Relaxed structures: Cmc21 K2Se3(110) on Cmc21 Rb2Se3(110)

1 cell of K2Se3(110) on 1 of Rb2Se3(110), with [1-10] along [1-10]; the film is strained by +4.0% and +3.7% in the plane and −2.2% along its normal. The learned potential PET-MAD placed the film on the substrate, for up to three pairs of terminations. DFT then relaxed up to 6 Å on each side of the interface, with the rest of the substrate held and the rest of the film rigid, and the same atoms of each slab alone.

The interface (16 K, 16 Rb and 48 Se atoms), relaxed in r2SCAN+rVV10:
80
Lattice="6.6706 0 0 0 7.8804 0 0 0 64" pbc="T T F"
Se 2.038 0.954 7.771
Rb 5.361 0.151 7.927
Se 0.811 2.461 9.122
Se 5.128 5.167 9.944
Rb 1.753 6.047 9.875
Se 0.154 1.2 11.034
Rb 3.538 2.198 11.054
Se 4.53 6.537 11.811
Se 2.99 5.165 13.034
Rb 6.354 3.94 13.156
Rb 1.05 0 14.142
Se 4.414 1.224 14.264
Se 2.891 2.616 15.471
Rb 3.892 6.161 16.193
Se 0.61 5.165 16.332
Se 2.225 1.224 17.297
Rb 5.613 2.221 17.436
Se 6.615 6.556 18.158
Se 5.091 5.165 19.365
Rb 1.785 3.94 19.487
Rb 3.151 0 20.473
Se 6.515 1.224 20.595
Se 4.992 2.616 21.802
Rb 5.993 6.161 22.524
Se 2.711 5.165 22.663
Se 4.327 1.224 23.628
Rb 1.044 2.221 23.767
Se 2.045 6.556 24.489
Se 0.522 5.165 25.696
Rb 3.886 3.94 25.818
Rb 5.252 0 26.804
Se 1.946 1.224 26.926
Se 0.405 2.604 28.133
Rb 1.411 6.17 28.862
Se 4.797 5.18 28.998
Se 6.39 1.226 29.967
Rb 3.111 2.242 30.104
Se 4.138 6.595 30.813
Se 2.573 5.262 32.038
Rb 5.936 3.949 32.111
K 0.639 0.03 33.105
Se 3.989 1.209 33.229
Se 2.421 2.641 34.337
K 3.376 6.235 35.069
Se 0.131 5.255 35.162
Se 1.619 1.307 36.153
K 5.049 2.297 36.234
Se 6.02 6.635 36.955
K 1.104 4.006 38.148
Se 4.418 5.25 38.076
K 2.503 0.076 39.17
Se 5.887 1.314 39.243
Se 4.3 2.682 40.398
Se 1.984 5.251 41.129
K 5.253 6.224 41.065
Se 3.558 1.295 42.194
K 0.296 2.285 42.255
Se 1.241 6.624 42.935
K 3.039 4.018 44.15
Se 6.327 5.238 44.072
K 4.486 0.076 45.175
Se 1.199 1.314 45.249
Se 6.283 2.682 46.404
Se 3.967 5.251 47.135
K 0.565 6.224 47.07
Se 5.541 1.295 48.199
K 2.279 2.285 48.261
Se 3.224 6.624 48.94
Se 1.64 5.238 50.078
K 5.022 4.018 50.155
K 6.469 0.076 51.181
Se 3.182 1.314 51.254
Se 1.582 2.662 52.433
Se 5.944 5.258 53.099
K 2.538 6.199 53.121
K 4.336 2.123 54.23
Se 0.923 1.271 54.259
Se 5.132 6.385 55.037
K 0.638 4.144 55.997
Se 3.929 4.73 56.229

The strained slab of Cmc21 K2Se3(110) alone (16 K and 24 Se atoms), relaxed in r2SCAN+rVV10:
40
Lattice="6.6706 0 0 0 7.8804 0 0 0 38.4" pbc="T T F"
Se 3.63 0.862 7.682
K 0.248 0.233 7.88
Se 2.361 2.478 8.85
Se 6.631 5.23 9.611
K 3.231 6.082 9.625
K 4.975 2.287 10.747
Se 1.58 1.328 10.785
Se 5.949 6.631 11.426
Se 4.383 5.233 12.591
K 1.01 4.043 12.684
K 2.503 0.076 13.709
Se 5.887 1.314 13.783
Se 4.3 2.682 14.937
K 5.253 6.224 15.604
Se 1.984 5.251 15.668
Se 3.558 1.295 16.733
K 0.296 2.285 16.795
Se 1.241 6.624 17.474
Se 6.327 5.238 18.611
K 3.039 4.018 18.689
K 4.486 0.076 19.715
Se 1.199 1.314 19.788
Se 6.283 2.682 20.943
K 0.565 6.224 21.609
Se 3.967 5.251 21.674
Se 5.541 1.295 22.738
K 2.279 2.285 22.8
Se 3.224 6.624 23.48
Se 1.64 5.238 24.617
K 5.022 4.018 24.694
K 6.469 0.076 25.72
Se 3.182 1.314 25.793
Se 1.582 2.662 26.973
Se 5.944 5.258 27.638
K 2.538 6.199 27.66
Se 0.923 1.271 28.799
K 4.336 2.123 28.769
Se 5.132 6.385 29.576
K 0.638 4.144 30.536
Se 3.929 4.73 30.768
